Relaxed surfaces of SiMgGa2N4 (Pmn21)

Miller indices refer to the conventional cell with roughly a = 6.4 Å, b = 5.4 Å, c = 5.0 Å. A slab's termination, or an adsorbate's site, needn't be the most stable one. Unless it was free, the lattice is the bulk crystal's, which may come from another functional.

A (110) slab (12 Ga, 6 Mg, 24 N and 6 Si atoms), relaxed in r2SCAN:
48
Lattice="5.0908 0 0 0 8.3681 0 0 0 25.9454" pbc="T T F"
Mg 2.526 7.709 7.179
N 0.533 7.873 7.251
N 3.185 5.888 7.615
Ga 4.99 6.188 7.712
N 0.631 2.204 8.277
Ga 2.456 2.283 8.447
Si 0.036 0.59 8.483
N 3.356 0.648 8.565
N 0.813 5.214 9.058
Si 2.562 5.3 9.083
Ga 0.013 3.527 9.508
N 3.167 3.686 9.456
N 0.595 0.027 10.08
Ga 2.544 8.233 10.211
N 3.032 6.356 10.445
Mg 0.053 6.455 10.575
Mg 2.589 2.931 11.334
N 0.485 3.006 11.386
Ga 0.009 1.106 11.573
N 3.149 0.97 11.704
Ga 2.554 5.839 12.269
N 0.613 5.686 12.396
Si 0.001 4.081 12.694
N 3.348 4.153 12.78
N 0.803 0.332 13.165
Si 2.546 0.405 13.252
N 3.159 7.168 13.549
Ga 0.008 7.015 13.676
N 0.604 3.516 14.242
Ga 2.555 3.38 14.373
N 3.031 1.48 14.559
Mg 0.044 1.555 14.612
Mg 2.598 6.399 15.371
N 0.487 6.498 15.5
Ga 5.089 4.621 15.734
N 3.14 4.459 15.865
Ga 2.558 0.959 16.437
N 0.622 0.8 16.489
Si 0.017 7.554 16.862
N 3.358 7.64 16.887
N 0.811 3.838 17.381
Ga 5.001 2.203 17.498
Si 2.582 3.896 17.462
N 3.177 2.282 17.668
Ga 2.445 6.666 18.234
N 0.639 6.966 18.331
N 3.079 4.981 18.694
Mg 5.071 5.145 18.766

A (101) slab (24 Ga, 12 Mg, 48 N and 12 Si atoms), relaxed in r2SCAN with the first 36 atoms held:
96
Lattice="8.1805 0 0 0 10.7741 0 0 0 26.2748" pbc="T T F"
Mg 6.57 0.862 11.145
Mg 2.48 4.525 11.145
Mg 6.57 6.249 11.145
Mg 2.48 9.912 11.145
N 2.011 1.061 11.735
N 6.101 4.326 11.735
N 2.011 6.448 11.735
N 6.101 9.713 11.735
Ga 3.765 1.778 12.116
Ga 7.856 3.609 12.116
Ga 3.765 7.165 12.116
Ga 7.856 8.996 12.116
N 7.612 1.767 12.69
N 3.521 3.62 12.69
N 7.612 7.155 12.69
N 3.521 9.007 12.69
Si 0.924 0.962 13.101
Si 5.015 4.425 13.101
Si 0.924 6.349 13.101
Si 5.015 9.812 13.101
N 4.71 0.728 13.485
N 0.62 4.659 13.485
N 4.71 6.115 13.485
N 0.62 10.046 13.485
Ga 6.256 1.778 14.097
Ga 2.166 3.609 14.097
Ga 6.256 7.165 14.097
Ga 2.166 8.996 14.097
N 1.662 1.767 14.464
N 5.752 3.62 14.464
N 1.662 7.155 14.464
N 5.752 9.007 14.464
Mg 3.402 0.862 15.13
Mg 7.492 4.525 15.13
Mg 3.402 6.249 15.13
Mg 7.492 9.912 15.13
Mg 1.224 1.285 7.538
Mg 5.314 9.489 7.538
N 5.209 0.759 7.741
N 0.922 3.622 7.697
N 5.013 7.152 7.697
N 1.119 10.015 7.741
Ga 6.589 1.787 8.36
Ga 2.639 3.681 8.353
Ga 6.729 7.093 8.353
Ga 2.499 8.987 8.36
N 6.583 3.582 8.742
N 2.492 7.193 8.742
N 2.693 1.792 8.791
N 6.784 8.983 8.791
Si 8.13 4.256 8.975
Si 4.039 6.518 8.975
Si 4.133 0.899 9.074
Si 0.043 9.875 9.074
N 3.77 4.768 9.402
N 7.86 6.006 9.402
N 7.899 0.812 9.457
N 3.809 9.962 9.457
Ga 5.273 3.676 10.076
Ga 1.183 7.098 10.076
Ga 1.261 1.832 10.159
Ga 5.351 8.942 10.159
N 4.842 1.757 10.472
N 0.733 3.648 10.494
N 4.824 7.126 10.494
N 0.752 9.017 10.472
N 2.944 4.355 15.713
N 7.034 6.419 15.713
N 6.976 1.108 15.781
N 2.886 9.666 15.781
Ga 0.58 1.704 16.095
Ga 4.677 3.641 16.054
Ga 0.587 7.133 16.054
Ga 4.67 9.07 16.095
N 4.358 1.797 16.66
N 0.466 3.601 16.694
N 4.556 7.174 16.694
N 0.268 8.977 16.66
Si 5.863 1.04 17.194
Si 1.968 4.404 17.185
Si 6.059 6.37 17.185
Si 1.773 9.734 17.194
N 1.462 0.641 17.461
N 5.739 4.677 17.503
N 1.649 6.097 17.503
N 5.553 10.133 17.461
Ga 2.797 1.819 17.83
Ga 7.205 3.437 17.844
Ga 3.115 7.337 17.844
Ga 6.888 8.955 17.83
N 2.757 3.562 18.47
N 6.847 7.213 18.47
N 6.281 2.034 18.55
N 2.191 8.74 18.55
Mg 4.741 3.449 18.815
Mg 0.65 7.325 18.815

A (010) slab (8 Ga, 4 Mg, 16 N and 4 Si atoms), relaxed in r2SCAN:
32
Lattice="5.0908 0 0 0 6.4035 0 0 0 23.2632" pbc="T T F"
N 3.178 1.751 7.232
N 3.178 4.652 7.232
Ga 4.968 1.637 7.437
Ga 4.968 4.767 7.437
N 0.835 3.202 7.859
Si 2.607 3.202 7.914
Mg 2.583 0 7.978
N 0.526 0 8.207
N 3.027 3.202 9.682
Si 5.087 0 9.932
Mg 0.048 3.202 9.873
N 3.35 0 9.992
N 0.614 1.422 10.707
Ga 2.563 1.613 10.691
Ga 2.563 4.79 10.691
N 0.614 4.981 10.707
Ga 0.018 1.588 12.572
N 3.159 1.779 12.556
N 3.159 4.624 12.556
Ga 0.018 4.815 12.572
N 0.805 3.202 13.271
Si 2.542 3.202 13.331
Mg 2.593 0 13.39
N 0.482 0 13.581
N 3.072 3.202 15.057
Si 0.062 0 15.349
Mg 0.037 3.202 15.285
N 3.38 0 15.404
Ga 2.422 1.565 15.826
Ga 2.422 4.838 15.826
N 0.633 1.45 16.031
N 0.633 4.953 16.031

A (100) slab (8 Ga, 4 Mg, 16 N and 4 Si atoms), relaxed in r2SCAN with the first 16 atoms held:
32
Lattice="5.0908 0 0 0 5.3871 0 0 0 25.7022" pbc="T T F"
Si 5.087 0.962 10.362
N 3.342 1.061 10.362
Mg 2.588 4.525 10.362
N 0.486 4.659 10.362
N 0.604 1.767 11.786
Ga 2.548 1.778 11.973
Ga 0.003 3.609 11.953
N 3.149 3.62 12.139
N 3.032 0.728 13.563
Mg 0.042 0.862 13.563
N 0.796 4.326 13.563
Si 2.542 4.425 13.563
N 3.149 3.62 14.988
Ga 2.548 1.778 15.154
Ga 0.003 3.609 15.174
N 0.604 1.767 15.34
N 3.069 0.751 7.181
Mg 5.075 0.813 7.168
N 0.8 4.361 7.174
Si 2.396 4.65 7.466
N 3.174 3.597 8.556
Ga 2.544 1.783 8.722
Ga 0.02 3.604 8.734
N 0.601 1.765 8.923
Si 0.01 0.96 16.789
N 3.356 1.053 16.771
Mg 2.579 4.559 16.83
N 0.503 4.664 16.776
N 0.642 1.786 18.177
Ga 2.481 2.004 18.193
Ga 4.935 3.498 18.183
N 3.163 3.653 18.569

A (113) slab (28 Ga, 14 Mg, 56 N and 14 Si atoms), relaxed in r2SCAN with the first 42 atoms held:
112
Lattice="8.3681 0 0 2.0359 13.3738 0 0 0 25.1398" pbc="T T F"
N 1.988 9.567 10.646
Ga 9.298 7.936 10.667
Ga 3.556 0.627 10.923
N 7.405 8.324 11.03
N 2.785 2.396 11.053
Si 6.317 6.942 11.069
N 8.146 1.57 11.185
Mg 2.591 13.031 11.365
N 5.449 0.607 11.454
Ga 3.395 6.018 11.457
N 4.708 7.451 11.517
Ga 8.027 12.107 11.703
Mg 8.831 5.124 11.868
N 1.701 6.772 12.004
Si 5.105 11.178 12.078
N 4.533 12.828 12.056
Ga 5.83 4.124 12.236
N 6.888 5.755 12.215
Ga 2.124 10.189 12.493
Si 2.849 3.13 12.638
N 3.937 4.512 12.599
N 9.721 11.957 12.622
N 6.714 11.131 12.755
Mg 7.491 9.219 12.934
Ga 8.295 2.206 13.026
N 4.017 10.168 13.024
N 1.24 3.639 13.086
Ga 4.559 8.295 13.272
Mg 5.363 1.312 13.437
N 6.601 2.96 13.574
Si 1.637 7.366 13.647
N 9.434 9.016 13.625
Ga 2.362 0.312 13.806
N 3.42 1.943 13.784
Ga 7.024 6.377 14.062
N 0.469 0.701 14.168
N 6.253 8.145 14.192
Si 9.785 12.692 14.208
N 3.246 7.319 14.324
Mg 4.023 5.407 14.504
N 8.917 6.357 14.593
Ga 6.863 11.768 14.595
Mg 0.578 3.476 7.164
N 1.771 5.02 7.217
N 4.474 10.872 7.339
N 7.004 3.792 7.475
Si 5.078 9.397 7.688
Ga 5.832 2.461 7.77
N 3.996 2.513 7.926
N 9.733 10.089 7.876
Ga 2.106 8.455 7.982
N 3.969 8.13 8.125
N 6.626 9.047 8.104
Si 2.902 1.356 8.259
N 1.245 1.732 8.275
Mg 7.545 7.34 8.285
Ga 8.341 0.383 8.645
N 6.565 0.956 8.827
Si 1.677 5.468 8.819
Ga 4.533 6.469 8.763
Mg 7.349 12.71 8.808
N 9.452 7.124 8.901
Ga 4.324 11.689 8.997
N 5.412 13.322 9.046
Ga 7.075 4.432 9.272
N 6.269 6.199 9.445
Si 9.769 10.742 9.43
N 2.488 12.169 9.478
N 3.259 5.409 9.613
Mg 4.012 3.533 9.787
Ga 6.881 9.82 9.846
N 8.951 4.479 9.879
N 8.17 11.268 9.936
Ga 1.07 2.663 10.213
N 5.967 3.263 10.442
Mg 3.93 9.003 10.419
N 5.174 10.606 10.421
Si 6.516 1.62 10.524
N 8.17 13.175 14.632
Ga 1.03 4.498 14.846
Mg 3.959 10.873 14.92
N 5.152 12.456 15.084
Si 6.459 3.531 15.239
N 5.945 5.202 15.158
N 2.013 11.504 15.327
Ga 9.373 9.871 15.416
Ga 3.531 2.478 15.723
N 2.747 4.278 15.743
N 7.46 10.212 15.75
Si 6.372 8.805 15.823
N 8.086 3.557 15.914
N 5.39 2.488 16.079
Mg 0.494 1.705 16.221
Ga 3.464 7.85 16.16
N 4.729 9.329 16.187
Ga 5.892 0.687 16.546
N 2.408 1.245 16.634
Si 5.066 13.033 16.773
N 2 8.972 16.902
Ga 5.913 6.08 16.984
N 6.943 7.706 16.972
Ga 2.207 12.503 17.026
Si 2.682 5.305 17.092
N 3.998 6.34 17.231
Mg 8.924 7.456 17.202
N 7.581 0.579 17.341
Ga 3.526 10.118 17.421
N 6.63 12.947 17.42
Ga 7.963 4.702 17.486
Mg 7.218 11.13 17.513
N 3.884 11.919 17.618
N 1.224 5.623 17.801

A (012) slab (20 Ga, 10 Mg, 40 N and 10 Si atoms), relaxed in r2SCAN with the first 29 atoms held:
80
Lattice="6.4035 0 0 0 11.9163 0 0 0 25.8272" pbc="T T F"
Ga 1.611 9.222 10.981
Ga 4.793 9.222 10.981
N 3.202 10.378 10.969
N 0 10.21 11.391
N 1.425 3.531 11.52
N 4.979 3.531 11.52
Ga 1.591 1.609 11.763
Ga 4.813 1.609 11.763
Si 3.202 6.826 12.106
Mg 0 6.756 12.19
N 1.777 7.814 12.311
N 4.626 7.814 12.311
N 0 0.866 12.648
N 3.202 1.299 12.787
Si 0 11.045 12.927
Mg 3.202 11.155 12.927
Ga 1.611 4.352 13.282
Ga 4.793 4.352 13.282
N 3.202 5.507 13.271
N 0 5.339 13.693
N 1.425 10.576 13.821
N 4.979 10.576 13.821
Ga 1.591 8.654 14.064
Ga 4.813 8.654 14.064
Si 3.202 1.956 14.407
Mg 0 1.885 14.491
N 1.777 2.944 14.612
N 4.626 2.944 14.612
N 0 7.912 14.95
Ga 1.483 11.787 7.532
Mg 6.396 4.73 7.738
N 1.746 5.58 7.718
N 4.637 5.572 7.737
Si 3.188 4.813 7.851
N 0.042 10.66 8.035
N 3.104 11.107 8.152
Mg 3.258 9.181 8.379
Ga 1.53 2.086 8.556
N 3.144 3.239 8.557
Si 0.057 9.136 8.6
Ga 4.711 2.299 8.969
N 6.381 3.159 9.054
N 1.478 8.385 9.144
N 5.016 8.412 9.141
Ga 1.595 6.484 9.421
Ga 4.828 6.495 9.421
Si 3.164 11.685 9.748
Mg 6.353 11.665 9.913
N 1.754 0.784 10.026
N 4.596 0.77 10.01
N 0.008 5.742 10.307
N 3.214 6.194 10.45
Si 0.013 4.011 10.641
Mg 3.178 4.165 10.762
N 3.216 8.322 15.048
Si 6.395 6.163 15.236
Mg 3.189 6.251 15.291
N 3.205 0.628 15.549
Ga 4.763 11.426 15.532
Ga 1.633 11.403 15.669
N 6.371 0.41 15.971
N 1.406 5.676 16.098
N 4.972 5.683 16.091
Ga 1.595 3.753 16.45
Ga 4.756 3.773 16.471
Si 3.141 8.941 16.712
N 1.783 9.943 16.846
Mg 0.055 8.944 16.925
N 4.617 9.91 16.913
N 6.378 2.965 17.101
N 3.169 3.583 17.417
Si 6.389 1.292 17.506
Ga 1.525 6.679 17.747
Ga 4.847 6.699 17.727
Mg 3.178 1.627 17.789
N 3.182 7.564 17.769
N 1.438 0.774 18.239
N 6.386 7.446 18.337
Ga 4.69 11.097 18.281
N 4.952 0.899 18.45

A (120) slab (20 Ga, 10 Mg, 40 N and 10 Si atoms), relaxed in r2SCAN:
80
Lattice="5.0908 0 0 0 13.8938 0 0 0 27.5369" pbc="T T F"
N 3.197 3.631 7.232
Ga 4.995 3.885 7.4
Mg 2.533 5.489 7.371
N 0.544 5.629 7.499
N 3.182 0.955 8.391
N 0.837 2.529 8.378
Si 2.606 2.561 8.423
Ga 4.974 0.937 8.617
Si 0.036 6.313 8.985
N 3.357 6.347 9.079
N 0.628 7.919 9.281
Ga 2.454 7.934 9.468
N 3.167 11.604 9.788
Mg 2.58 13.525 9.757
Ga 4.963 11.803 9.948
N 0.519 13.605 9.973
N 3.027 3.254 10.062
Mg 0.058 3.332 10.226
N 0.598 5.31 10.346
Ga 2.548 5.096 10.409
Ga 0.008 8.782 10.868
N 3.162 8.955 10.87
N 0.81 10.542 10.962
Si 2.563 10.605 11.017
N 3.348 0.399 11.626
Si 5.087 0.378 11.563
Ga 2.567 2.171 11.609
N 0.613 1.993 11.7
Ga 0.008 5.867 12.093
N 3.15 5.696 12.176
Mg 2.587 7.669 12.427
N 0.485 7.735 12.497
N 3.03 11.203 12.627
Mg 0.049 11.256 12.79
N 0.609 13.258 12.841
Ga 2.562 13.09 12.913
Ga 0.006 2.874 13.331
N 3.157 3.054 13.252
N 0.802 4.633 13.361
Si 2.546 4.674 13.463
Si 0.001 8.358 14.074
N 3.348 8.399 14.176
Ga 2.551 10.158 14.206
N 0.612 9.977 14.285
Ga 0.017 13.835 14.624
Mg 2.594 1.776 14.747
N 3.154 13.667 14.695
N 0.485 1.828 14.91
N 3.031 5.297 15.04
Mg 0.042 5.362 15.11
Ga 2.553 7.164 15.444
N 0.605 7.335 15.361
N 3.159 11.038 15.837
Ga 0.021 10.86 15.928
N 0.802 12.632 15.911
Si 2.542 12.653 15.973
Si 0.018 2.427 16.52
N 3.355 2.49 16.575
N 0.616 4.076 16.667
Ga 2.554 4.249 16.669
Ga 0.002 7.935 17.128
N 3.144 7.721 17.191
Mg 2.603 9.699 17.311
N 0.482 9.777 17.475
Ga 2.417 1.228 17.589
N 3.065 13.32 17.563
N 0.621 1.427 17.749
Mg 0.034 13.4 17.78
Ga 4.999 5.097 18.069
N 3.173 5.112 18.255
N 0.812 6.684 18.458
Si 2.582 6.718 18.552
Ga 2.429 12.094 18.92
Si 0.061 10.471 19.114
N 0.636 12.077 19.146
N 3.382 10.502 19.159
N 3.089 7.402 20.038
Ga 2.45 9.146 20.137
Mg 5.079 7.542 20.166
N 0.652 9.4 20.304

A (001) slab (12 Ga, 6 Mg, 24 N and 6 Si atoms), relaxed in r2SCAN with the first 24 atoms held:
48
Lattice="5.3871 0 0 0 6.4035 0 0 0 29.4003" pbc="T T F"
Mg 4.525 0 11.497
Ga 1.778 1.611 11.458
Si 4.425 3.202 11.451
Ga 1.778 4.793 11.458
N 0.728 3.202 11.941
N 3.62 1.777 12.059
N 3.62 4.626 12.059
N 1.061 0 12.251
Si 0.962 0 13.996
Ga 3.609 1.591 14.003
Mg 0.862 3.202 14.043
Ga 3.609 4.813 14.003
N 4.659 0 14.486
N 1.767 1.425 14.604
N 1.767 4.979 14.604
N 4.326 3.202 14.796
Ga 1.778 1.611 16.548
Si 4.425 3.202 16.542
Ga 1.778 4.793 16.548
Mg 4.525 0 16.588
N 0.728 3.202 17.032
N 3.62 1.777 17.149
N 3.62 4.626 17.149
N 1.061 0 17.342
N 2.591 0 7.698
Ga 3.586 1.397 8.797
Ga 3.586 5.006 8.797
Si 1.268 0 8.905
Mg 0.873 3.202 9.197
N 4.903 0 9.286
N 1.807 1.498 9.605
N 4.287 3.202 9.557
N 1.807 4.906 9.605
Si 0.96 0 19.091
Ga 3.64 1.597 19.095
Mg 0.853 3.202 19.129
Ga 3.64 4.807 19.095
N 4.672 0 19.578
N 1.772 1.409 19.708
N 1.772 4.995 19.708
N 4.345 3.202 19.845
Ga 1.959 1.842 21.593
Si 4.449 3.202 21.647
Ga 1.959 4.561 21.593
Mg 4.359 0 21.658
N 0.763 3.202 22.036
N 3.686 1.756 22.166
N 3.686 4.647 22.166

A (013) slab (28 Ga, 14 Mg, 56 N and 14 Si atoms), relaxed in r2SCAN with the first 40 atoms held:
112
Lattice="6.4035 0 0 0 16.944 0 0 0 25.6698" pbc="T T F"
N 3.202 15.631 10.802
Si 0 4.22 11.214
Mg 3.202 4.329 11.228
N 0 5.979 11.173
N 0 15.407 11.197
N 3.202 6.389 11.369
Si 3.202 11.957 11.445
Mg 0 11.876 11.519
N 1.777 12.908 11.783
N 4.626 12.908 11.783
Ga 1.591 1.697 12.016
Ga 4.813 1.697 12.016
N 1.425 3.634 12.036
N 4.979 3.634 12.036
Ga 1.611 9.346 12.275
Ga 4.793 9.346 12.275
N 3.202 10.492 12.42
N 0 0.841 12.792
N 0 10.269 12.816
Si 0 16.025 12.833
Mg 3.202 16.134 12.847
N 3.202 1.251 12.988
Mg 0 6.738 13.138
Si 3.202 6.819 13.064
N 1.777 7.77 13.401
N 4.626 7.77 13.401
Ga 1.591 13.503 13.634
Ga 4.813 13.503 13.634
N 1.425 15.44 13.654
N 4.979 15.44 13.654
Ga 1.611 4.208 13.893
Ga 4.793 4.208 13.893
N 3.202 5.354 14.039
N 0 5.13 14.434
N 0 12.647 14.41
Si 0 10.887 14.451
Mg 3.202 10.996 14.465
N 3.202 13.057 14.606
Si 3.202 1.681 14.682
Mg 0 1.6 14.756
Ga 1.172 0.404 7.484
N 3.205 8.934 7.546
N 0.367 2.091 7.588
Ga 1.712 7.942 7.702
Ga 4.726 7.982 7.687
N 6.241 16.139 7.913
N 0.022 8.622 7.957
Mg 3.263 14.868 8.143
N 2.88 16.808 8.07
Si 6.378 14.589 8.328
Mg 0.025 5.205 8.386
N 4.666 6.178 8.42
Si 3.249 5.271 8.461
N 1.803 6.144 8.452
Ga 4.768 11.902 8.507
N 1.467 13.866 8.716
Ga 5.162 2.443 8.824
N 4.947 13.851 8.816
N 3.302 3.659 8.886
Ga 1.56 2.679 8.995
Ga 1.542 12.031 9.073
Si 0.017 9.347 9.547
N 6.393 11.095 9.516
N 0.017 3.681 9.611
Mg 3.22 9.533 9.575
Si 3.13 0.223 9.736
N 3.207 11.537 9.733
Mg 6.342 0.072 9.916
N 4.602 1.106 10.102
N 1.731 1.144 10.196
N 1.449 8.764 10.354
N 4.982 8.77 10.353
Ga 1.573 6.862 10.5
Ga 4.839 6.869 10.498
Ga 4.77 14.473 10.724
Ga 1.641 14.527 10.763
N 1.765 2.601 14.967
N 4.631 2.609 14.983
N 1.424 10.303 15.233
N 4.971 10.298 15.225
Ga 1.544 8.385 15.3
Ga 4.842 8.378 15.302
Ga 4.76 15.982 15.472
Ga 1.648 15.939 15.559
N 3.208 0.184 15.67
N 6.396 7.476 16.017
N 0.003 16.879 16.02
Si 6.392 5.696 16.1
Mg 3.188 5.827 16.213
N 3.19 7.873 16.176
Mg 0.117 13.354 16.363
Si 3.138 13.423 16.354
N 4.664 14.353 16.549
N 1.8 14.444 16.642
N 1.419 5.114 16.807
N 4.96 5.143 16.828
Ga 1.589 3.249 16.945
Ga 4.742 3.297 16.983
N 3.184 11.961 17.221
Ga 1.571 10.949 17.349
Ga 4.798 10.942 17.277
Si 6.087 0.724 17.494
N 6.384 2.33 17.555
N 6.372 11.856 17.603
N 3.161 2.588 17.723
Si 3.189 8.692 17.678
Mg 3.296 0.656 17.756
Mg 6.39 8.306 17.954
N 1.721 9.221 18.183
N 4.659 9.229 18.162
Ga 5.137 15.035 18.176
N 5.067 16.82 18.547

A (012) slab (20 Ga, 10 Mg, 40 N and 10 Si atoms), relaxed in r2SCAN with the first 29 atoms held:
80
Lattice="6.4035 0 0 0 11.9163 0 0 0 25.4898" pbc="T T F"
Ga 1.591 1.609 10.877
Ga 4.813 1.609 10.877
Si 3.202 6.826 11.22
Mg 0 6.756 11.304
N 1.777 7.814 11.425
N 4.626 7.814 11.425
N 0 0.866 11.763
N 3.202 1.299 11.901
Si 0 11.045 12.042
Mg 3.202 11.155 12.041
Ga 1.611 4.352 12.397
Ga 4.793 4.352 12.397
N 3.202 5.507 12.385
N 0 5.339 12.807
N 1.425 10.576 12.936
N 4.979 10.576 12.936
Ga 1.591 8.654 13.179
Ga 4.813 8.654 13.179
Si 3.202 1.956 13.522
Mg 0 1.885 13.606
N 1.777 2.944 13.727
N 4.626 2.944 13.727
N 0 7.912 14.064
N 3.202 8.345 14.203
Si 0 6.174 14.343
Mg 3.202 6.284 14.343
N 3.202 0.637 14.687
Ga 1.611 11.397 14.698
Ga 4.793 11.397 14.698
N 0 10.618 7.105
N 3.202 11.224 7.209
Mg 3.202 9.309 7.429
Si 0 9.117 7.679
N 3.202 3.357 7.768
Ga 1.699 2.341 7.996
Ga 4.704 2.341 7.996
N 0 3.121 8.18
N 1.461 8.35 8.206
N 4.943 8.35 8.206
Ga 1.551 6.603 8.806
Ga 4.852 6.603 8.806
Mg 0 11.7 8.79
Si 3.202 11.76 8.805
N 1.764 0.79 9.125
N 4.639 0.79 9.125
N 0 5.732 9.403
N 3.202 6.157 9.566
Si 0 3.94 9.695
Mg 3.202 4.096 9.698
N 3.202 10.39 10.037
Ga 1.638 9.299 10.156
Ga 4.765 9.299 10.156
N 0 10.226 10.448
N 1.428 3.558 10.598
N 4.976 3.558 10.598
N 0 0.445 15.042
N 1.428 5.689 15.195
N 4.976 5.689 15.195
Ga 1.551 3.788 15.493
Ga 4.853 3.788 15.493
Si 3.202 8.929 15.861
Mg 0 8.952 15.936
N 1.782 9.962 16.016
N 4.622 9.962 16.016
N 0 2.981 16.346
N 3.202 3.45 16.451
Si 0 1.222 16.651
Mg 3.202 1.467 16.73
N 3.202 7.59 16.912
Ga 1.598 6.575 17.121
Ga 4.805 6.575 17.121
N 0 7.492 17.252
N 1.43 0.798 17.484
N 4.973 0.798 17.484
Ga 1.997 10.991 17.666
Ga 4.407 10.991 17.666
Si 3.202 4.432 17.846
Mg 0 4.066 18.149
N 1.729 5.021 18.263
N 4.674 5.021 18.263

A (112) slab (20 Ga, 10 Mg, 40 N and 10 Si atoms), relaxed in r2SCAN with the first 29 atoms held:
80
Lattice="8.3681 0 0 -1.4321 9.6897 0 0 0 24.9763" pbc="T T F"
N 3.937 4.237 10.697
Ga 4.559 8.079 10.749
Si 2.849 2.879 10.96
N 1.066 8.847 10.981
N 1.24 3.454 11.319
Si 1.637 7.223 11.269
Ga -0.073 2.031 11.492
N 6.253 8.08 11.68
Ga 7.024 6.314 11.838
N 6.601 2.863 11.91
N 3.246 7.286 11.944
Mg 5.363 1.215 12.042
N 3.42 1.894 12.283
Mg 4.023 5.429 12.432
N 0.549 6.38 12.366
Ga 2.362 0.288 12.568
N 0.469 0.73 12.863
Ga 1.091 4.571 12.915
N 5.966 5.34 13.146
Si 6.317 9.061 13.126
Si 6.537 3.715 13.435
N 4.708 9.637 13.485
Ga 3.395 8.213 13.657
N 2.785 4.573 13.846
Ga 3.556 2.806 14.004
N -0.222 3.779 14.11
N 1.701 9.045 14.076
Mg 0.463 7.397 14.208
N 6.888 8.076 14.448
Ga -1.284 9.511 7.465
N 6.692 0.178 7.59
N 4.487 4.715 7.738
N 5.726 5.107 7.655
Ga 7.115 3.623 7.805
Mg 3.942 8.445 7.781
N 2.036 8.887 7.926
N 0.535 3.631 8.018
Mg 4.074 2.731 8.138
Ga 0.951 7.532 8.423
N -0.942 7.674 8.409
Ga 1.065 1.872 8.518
Si 6.276 6.451 8.836
N 5.94 2.581 8.859
Si 6.553 0.963 9.099
N 4.721 7.075 9.152
Ga 3.493 5.621 9.335
N 2.788 1.92 9.464
Ga 3.559 0.117 9.608
N 1.732 6.325 9.719
N 8.143 1.072 9.831
Mg 0.517 4.684 9.802
N 6.883 5.392 10.077
N 5.437 0.187 10.211
Mg -0.882 8.954 10.332
Ga 5.822 3.769 10.435
N 5.45 2.874 14.529
Mg 0.569 1.899 14.583
Ga 5.808 6.475 14.726
N 3.941 6.906 15.042
Ga 5.92 1.052 15.141
N 2.517 1.804 15.315
Si 2.899 5.524 15.334
Si 3.124 0.182 15.636
N 1.26 6.109 15.659
Ga -0.049 4.662 15.836
N 7.699 1.058 15.992
N 4.687 0.173 16.245
N 6.596 5.466 16.244
Ga -1.335 9.043 16.236
Mg 5.29 3.819 16.548
N 3.44 4.554 16.615
Ga 2.312 3.116 16.693
Mg 4.135 8.182 16.721
N 0.555 9.031 16.661
N 0.532 3.351 17.131
Ga 0.735 7.247 17.099
Si 7.6 2.268 17.207
Si 6.843 6.619 17.455
N 5.951 7.986 17.482
N 6.188 2.67 17.878

A (103) slab (28 Ga, 14 Mg, 56 N and 14 Si atoms), relaxed in r2SCAN with the first 42 atoms held:
112
Lattice="5.3871 0 0 0 19.8735 0 0 0 25.5154" pbc="T T F"
Si 0.962 0.001 10.842
N 1.061 6.638 10.795
Si 4.425 9.938 10.842
N 4.326 16.575 10.795
N 3.62 8.405 11.064
N 1.767 18.342 11.064
Ga 3.609 1.537 11.256
N 0.728 9.812 11.315
Ga 1.778 11.474 11.256
N 4.659 19.749 11.315
Mg 0.862 3.084 11.707
Mg 4.525 13.021 11.707
N 1.767 1.222 11.794
N 3.62 11.159 11.794
Ga 3.609 4.651 12.081
Ga 1.778 14.588 12.081
N 4.326 2.891 12.435
N 1.061 12.828 12.435
Si 0.962 6.191 12.482
Si 4.425 16.127 12.482
N 1.767 4.658 12.705
N 3.62 14.595 12.705
Ga 3.609 7.727 12.896
Ga 1.778 17.664 12.896
N 4.659 6.065 12.956
N 0.728 16.002 12.956
Mg 0.862 9.274 13.347
Mg 4.525 19.211 13.347
N 1.767 7.412 13.434
N 3.62 17.349 13.434
Ga 1.778 0.904 13.721
Ga 3.609 10.841 13.721
Si 4.425 2.444 14.122
N 4.326 9.081 14.075
Si 0.962 12.381 14.122
N 1.061 19.017 14.075
N 3.62 0.911 14.345
N 1.767 10.848 14.345
Ga 1.778 3.98 14.536
Ga 3.609 13.917 14.536
N 0.728 2.318 14.596
N 4.659 12.255 14.596
Ga 3.68 5.754 7.435
Ga 1.707 15.691 7.435
N 4.248 4.063 7.454
N 1.139 13.999 7.454
N 1.853 6.035 7.802
Ga 3.609 9.097 7.771
N 3.534 15.971 7.802
Ga 1.778 19.034 7.771
Si 0.961 7.402 7.946
Si 4.426 17.339 7.946
N 4.66 7.374 7.988
N 0.727 17.31 7.988
Mg 4.547 0.656 8.443
Mg 0.84 10.593 8.443
N 1.749 8.794 8.475
N 3.638 18.731 8.475
N 1.061 0.465 9.119
Ga 1.81 2.205 9.068
Si 4.423 3.742 9.079
N 4.326 10.402 9.119
Ga 3.577 12.142 9.068
Si 0.964 13.679 9.079
N 3.65 2.176 9.402
N 1.737 12.113 9.402
Ga 1.778 5.237 9.606
Ga 3.609 15.174 9.606
N 0.727 3.605 9.66
N 4.66 13.542 9.66
N 3.621 4.935 10.129
N 1.766 14.872 10.129
Mg 4.491 6.795 10.171
Mg 0.896 16.732 10.171
Ga 1.786 8.41 10.506
Ga 3.601 18.347 10.506
N 3.625 3.675 15.03
Mg 4.537 5.496 15.005
N 1.762 13.612 15.03
Mg 0.85 15.433 15.005
Ga 1.746 7.106 15.353
Ga 3.641 17.042 15.353
N 1.068 5.367 15.653
N 4.319 15.304 15.653
Si 4.385 8.653 15.831
Si 1.003 18.59 15.831
N 3.619 7.085 15.971
N 1.768 17.022 15.971
Ga 3.673 0.346 16.159
N 0.71 8.558 16.208
Ga 1.714 10.283 16.159
N 4.677 18.495 16.208
N 3.44 9.704 16.843
N 1.947 19.641 16.843
Mg 1.058 1.673 17.011
Mg 4.329 11.61 17.011
Ga 3.739 3.295 17.088
Ga 1.648 13.231 17.088
N 4.473 1.599 17.265
N 0.914 11.536 17.265
Si 1.06 4.984 17.401
Si 4.327 14.921 17.401
N 1.898 3.485 17.48
N 3.489 13.421 17.48
Ga 3.582 6.074 17.667
Ga 1.805 16.011 17.667
N 4.795 4.754 17.815
Mg 1.977 8.3 17.81
N 0.592 14.691 17.815
Mg 3.41 18.237 17.81
N 1.849 6.322 18.215
N 3.538 16.259 18.215
